Relaxed crystal structures

Zr4Tl2S (C2/m), relaxed in r2SCAN:
{"group": "C2/m", "cell": {"a": 12.12, "b": 3.574, "c": 8.518, "beta": 123.7}, "sites": [["Zr", "4i", 0.1155, 0, 0.3651], ["Zr", "4i", 0.3451, 0, 0.9567], ["Tl", "4i", 0.371, 0, 0.3265], ["S", "2a", 0, 0, 0]]}

Zr3InS (Cmcm), relaxed in r2SCAN:
{"group": "Cmcm", "cell": {"a": 3.594, "b": 12.143, "c": 9.685}, "sites": [["Zr", "4c", 0, 0.0446, 0.25], ["Zr", "8f", 0, 0.3585, 0.0465], ["In", "4c", 0, 0.7425, 0.25], ["S", "4a", 0, 0, 0]]}
